Relaxed structures: P4/nmm LaOF(001) on F-43m InP(100)

2 cells of LaOF(001) on 2 of InP(100), with [1-10] along [001]; the film is strained by +2.5% and +2.5% in the plane and −1.8% along its normal. The learned potential PET-MAD placed the film on the substrate, for up to three pairs of terminations. DFT then relaxed up to 6 Å on each side of the interface, with the rest of the substrate held and the rest of the film rigid, and the same atoms of each slab alone.

The interface (16 F, 16 In, 16 La, 16 O and 16 P atoms), relaxed in r2SCAN+rVV10:
80
Lattice="4.162 4.162 0 -4.162 4.162 0 0 0 60.48" pbc="T T F"
In -0.001 0.005 7.787
P 0.001 2.387 7.995
P 0.001 5.946 7.993
In -2.08 6.242 9.548
In 2.078 6.242 9.549
P -2.088 4.161 11.036
P 2.088 4.16 11.036
In 0 0 12.499
In 0 4.162 12.499
P 0 2.081 13.971
P 0 6.243 13.971
In -2.081 2.081 15.442
In 2.081 2.081 15.442
P -2.081 4.162 16.914
P 2.081 4.162 16.914
In 0 0 18.385
In 0 4.162 18.385
P 0 2.081 19.857
P 0 6.243 19.857
In -2.081 2.081 21.328
In 2.081 2.081 21.328
P -2.081 4.162 22.8
P 2.081 4.162 22.8
In 0 0 24.271
In 0 4.162 24.271
P 0.003 2.1 25.745
P 0.003 6.225 25.737
In -2.071 6.232 27.23
In 2.078 6.232 27.23
P -2.408 4.156 28.763
P 2.417 4.156 28.762
In 0.004 4.135 29.017
F 0.005 5.851 30.409
F 0.005 2.563 30.553
La -2.082 5.985 31.766
La 2.092 5.985 31.766
O -2.065 3.895 32.893
O 2.077 3.894 32.893
O 0.006 1.771 33.082
O 0.006 5.983 33.076
La 0.006 3.889 34.203
La 0.006 8.047 34.227
F 0.005 1.801 35.844
F -2.075 3.882 35.841
F 2.087 3.882 35.841
F 0.005 5.963 35.844
La -2.075 5.963 37.467
La 2.087 5.963 37.467
O 0.006 1.802 38.689
O -2.075 3.882 38.691
O 2.087 3.882 38.691
O 0.006 5.964 38.689
La 0.006 3.883 39.913
La 0.006 8.045 39.913
F 0.005 1.801 41.537
F -2.075 3.882 41.535
F 2.087 3.882 41.535
F 0.005 5.963 41.537
La -2.075 5.963 43.16
La 2.087 5.963 43.16
O 0.006 1.802 44.383
O -2.075 3.882 44.385
O 2.087 3.882 44.385
O 0.006 5.964 44.383
La 0.006 3.883 45.607
La 0.006 8.045 45.607
F 0.005 1.801 47.231
F -2.075 3.882 47.229
F 2.087 3.882 47.229
F 0.005 5.963 47.231
La -2.08 5.962 48.875
La 2.082 5.962 48.875
O -2.071 3.884 49.971
O 2.091 3.884 49.971
O 0.009 1.804 50.234
O 0.009 5.966 50.234
La 0.002 3.883 51.339
La 0.002 8.045 51.339
F -2.073 3.894 52.679
F 2.089 3.894 52.679

The strained slab of P4/nmm LaOF(001) alone (16 F, 16 La and 16 O atoms), relaxed in r2SCAN+rVV10:
48
Lattice="4.162 4.162 0 -4.162 4.162 0 0 0 35.84" pbc="T T F"
F 0.01 1.813 6.808
F 0.01 5.975 6.808
La -2.073 5.967 8.121
La 2.089 5.967 8.121
O -2.071 3.885 9.216
O 2.091 3.885 9.216
O 0.011 1.803 9.495
O 0.011 5.965 9.495
La 0.009 3.884 10.594
La 0.009 8.046 10.594
F 0.008 1.802 12.227
F -2.072 3.883 12.225
F 2.09 3.883 12.225
F 0.008 5.965 12.227
La -2.073 5.964 13.85
La 2.089 5.964 13.85
O 0.008 1.803 15.072
O -2.073 3.883 15.075
O 2.089 3.883 15.075
O 0.008 5.965 15.072
La 0.008 3.884 16.297
La 0.008 8.046 16.297
F 0.008 1.802 17.921
F -2.072 3.883 17.919
F 2.09 3.883 17.919
F 0.008 5.965 17.921
La -2.073 5.964 19.544
La 2.089 5.964 19.544
O 0.008 1.803 20.766
O -2.073 3.883 20.768
O 2.089 3.883 20.768
O 0.008 5.965 20.766
La 0.008 3.884 21.99
La 0.008 8.046 21.99
F 0.008 1.802 23.615
F -2.072 3.883 23.612
F 2.09 3.883 23.612
F 0.008 5.965 23.615
La -2.078 5.963 25.258
La 2.084 5.963 25.258
O -2.069 3.885 26.354
O 2.093 3.885 26.354
O 0.011 1.805 26.617
O 0.011 5.967 26.617
La 0.004 3.885 27.722
La 0.004 8.046 27.722
F -2.071 3.895 29.063
F 2.092 3.895 29.063

The interface (16 F, 16 In, 16 La, 16 O and 16 P atoms), relaxed in r2SCAN+rVV10:
80
Lattice="4.162 4.162 0 -4.162 4.162 0 0 0 60.48" pbc="T T F"
P 0.004 6.188 6.989
In -1.606 6.25 8.811
In 1.603 6.253 8.821
P -2.086 4.17 10.222
P 2.081 4.167 10.219
In -0.003 0.025 11.718
In -0.002 4.137 11.713
P 0 2.081 13.182
P 0 6.243 13.182
In -2.081 2.081 14.654
In 2.081 2.081 14.654
P -2.081 4.162 16.125
P 2.081 4.162 16.125
In 0 0 17.597
In 0 4.162 17.597
P 0 2.081 19.068
P 0 6.243 19.068
In -2.081 2.081 20.54
In 2.081 2.081 20.54
P -2.081 4.162 22.011
P 2.081 4.162 22.011
In 0 0 23.483
In 0 4.162 23.483
P 0 2.081 24.954
P 0 6.243 24.954
In -2.094 2.122 26.429
In -2.068 6.192 26.415
P 2.096 4.148 27.812
P -2.1 4.17 27.982
In 0.083 3.883 29.304
In -0.099 0.346 29.353
F 0.727 5.219 30.81
P -0.036 2.142 31.033
F -0.398 7.436 31.081
La 1.98 4.142 32.609
La -2.252 4.116 32.654
O 1.977 2.042 33.82
O -0.158 4.141 33.815
O 1.928 6.228 33.824
O 4.065 4.146 33.87
La -0.123 2.07 35.03
La -0.135 6.206 35.058
F 1.953 2.058 36.675
F -0.129 4.139 36.677
F 4.033 4.139 36.677
F 1.953 6.22 36.675
La -2.21 4.139 38.3
La 1.952 4.139 38.3
O 1.952 2.058 39.524
O -0.129 4.14 39.522
O 4.033 4.14 39.522
O 1.953 6.22 39.524
La -0.129 2.059 40.746
La -0.129 6.221 40.746
F 1.953 2.058 42.368
F -0.129 4.139 42.371
F 4.033 4.139 42.371
F 1.953 6.22 42.368
La -2.21 4.139 43.993
La 1.952 4.139 43.993
O 1.952 2.058 45.218
O -0.129 4.14 45.216
O 4.033 4.14 45.216
O 1.953 6.22 45.218
La -0.129 2.059 46.44
La -0.129 6.221 46.44
F 1.953 2.058 48.062
F -0.129 4.139 48.064
F 4.033 4.139 48.064
F 1.953 6.22 48.062
La -2.215 4.138 49.708
La 1.948 4.138 49.708
O 1.956 2.06 50.804
O 1.956 6.222 50.804
O -0.126 4.142 51.067
O 4.036 4.142 51.067
La -0.133 2.059 52.172
La -0.133 6.221 52.172
F 1.955 2.07 53.513
F 1.955 6.232 53.513
